Relaxed structures: Fm-3m Ar(100) on Fm-3m NaF(100)

4 cells of Ar(100) on 5 of NaF(100), with [01-1] along [01-3]; the film is strained by −1.8% and −1.8% in the plane and +3.2% along its normal. The learned potential PET-MAD placed the film on the substrate, for up to three pairs of terminations. DFT then relaxed up to 6 Å on each side of the interface, with the rest of the substrate held and the rest of the film rigid, and the same atoms of each slab alone.

The interface (Ar28F40Na40), relaxed in r2SCAN+rVV10:
108
Lattice="3.2144 6.4288 0 -6.4288 3.2144 0 0 0 50.4" pbc="T T F"
Na -1.607 1.605 6.991
F -6.427 3.213 6.955
F -3.212 3.213 6.955
F 0.002 3.213 6.955
Na -4.821 4.819 6.991
Na -1.607 4.819 6.991
Na 1.608 4.819 6.991
F -3.212 6.427 6.955
F 0.002 6.427 6.955
Na -1.607 8.033 6.991
F -1.6 1.611 9.271
Na -6.423 3.217 9.265
Na -3.209 3.217 9.265
Na 0.006 3.217 9.265
F -4.814 4.825 9.271
F -1.6 4.825 9.271
F 1.615 4.825 9.271
Na -3.209 6.432 9.265
Na 0.006 6.432 9.265
F -1.6 8.04 9.271
F 0 0 11.559
Na -1.607 1.607 11.559
F -3.214 3.214 11.559
F 0 3.214 11.559
Na -4.822 4.822 11.559
Na -1.607 4.822 11.559
Na 1.607 4.822 11.559
F -3.214 6.429 11.559
F 0 6.429 11.559
Na -1.607 8.036 11.559
Na 0 0 13.832
F -1.607 1.607 13.832
Na -3.214 3.214 13.832
Na 0 3.214 13.832
F -4.822 4.822 13.832
F -1.607 4.822 13.832
F 1.607 4.822 13.832
Na -3.214 6.429 13.832
Na 0 6.429 13.832
F -1.607 8.036 13.832
F 0 0 16.105
Na -1.607 1.607 16.105
F -3.214 3.214 16.105
F 0 3.214 16.105
Na -4.822 4.822 16.105
Na -1.607 4.822 16.105
Na 1.607 4.822 16.105
F -3.214 6.429 16.105
F 0 6.429 16.105
Na -1.607 8.036 16.105
Na 0.001 0.001 18.406
F -1.606 1.608 18.406
Na -3.214 3.216 18.406
Na 0.001 3.216 18.406
F -4.821 4.823 18.406
F -1.606 4.823 18.406
F 1.608 4.823 18.406
Na -3.214 6.43 18.406
Na 0.001 6.43 18.406
F -1.606 8.037 18.406
F 0.001 0.002 20.705
Na -1.606 1.609 20.709
F -3.213 3.216 20.705
F 0.001 3.216 20.705
Na -4.82 4.824 20.709
Na -1.606 4.824 20.709
Na 1.609 4.824 20.709
F -3.213 6.431 20.705
F 0.002 6.431 20.705
Na -1.606 8.038 20.709
Na 0.002 0.003 22.996
F -1.605 1.61 23.014
Na -3.213 3.217 22.997
Na 0.001 3.217 22.997
F -4.819 4.824 23.013
F -1.605 4.825 23.013
F 1.609 4.824 23.012
Na -3.213 6.431 22.996
Na 0.002 6.431 22.997
F -1.606 8.039 23.012
Ar 0.583 3.065 26.281
Ar -3.038 3.846 26.284
Ar -0.631 6.662 26.274
Ar -3.435 9.104 26.282
Ar -1.618 1.659 29.202
Ar -3.225 6.49 29.154
Ar -4.83 3.276 29.416
Ar -0.012 4.876 29.412
Ar 0.797 2.471 32.002
Ar -2.418 4.078 32.002
Ar 2.404 5.685 32.002
Ar -0.81 7.292 32.002
Ar -1.614 1.667 34.673
Ar -4.828 3.274 34.673
Ar -0.007 4.881 34.673
Ar -3.221 6.489 34.673
Ar 0.797 2.471 37.344
Ar -2.418 4.078 37.344
Ar 2.404 5.685 37.344
Ar -0.81 7.292 37.344
Ar -1.629 1.661 40.189
Ar -4.843 3.268 40.189
Ar -0.022 4.875 40.189
Ar -3.236 6.482 40.189
Ar 0.765 2.455 42.968
Ar -2.449 4.063 42.968
Ar 2.373 5.67 42.968
Ar -0.842 7.277 42.968

The strained slab of Fm-3m Ar(100) alone (Ar28), relaxed in r2SCAN+rVV10:
28
Lattice="3.2144 6.4288 0 -6.4288 3.2144 0 0 0 30.24" pbc="T T F"
Ar -3.318 9.144 6.541
Ar 0.577 3.175 6.602
Ar -3.106 3.828 6.626
Ar -0.591 6.581 6.579
Ar -1.59 1.619 9.146
Ar -3.205 6.544 9.157
Ar -4.77 3.302 9.993
Ar -0.012 4.867 10.006
Ar 0.841 2.506 12.733
Ar -2.373 4.113 12.733
Ar 2.449 5.72 12.733
Ar -0.766 7.327 12.733
Ar -1.569 1.702 15.404
Ar -4.784 3.309 15.404
Ar 0.038 4.916 15.404
Ar -3.177 6.524 15.404
Ar 0.841 2.506 18.075
Ar -2.373 4.113 18.075
Ar 2.449 5.72 18.075
Ar -0.766 7.327 18.075
Ar -1.584 1.696 20.92
Ar -4.798 3.303 20.92
Ar 0.023 4.91 20.92
Ar -3.191 6.517 20.92
Ar 0.81 2.49 23.699
Ar -2.404 4.097 23.699
Ar 2.417 5.705 23.699
Ar -0.797 7.312 23.699
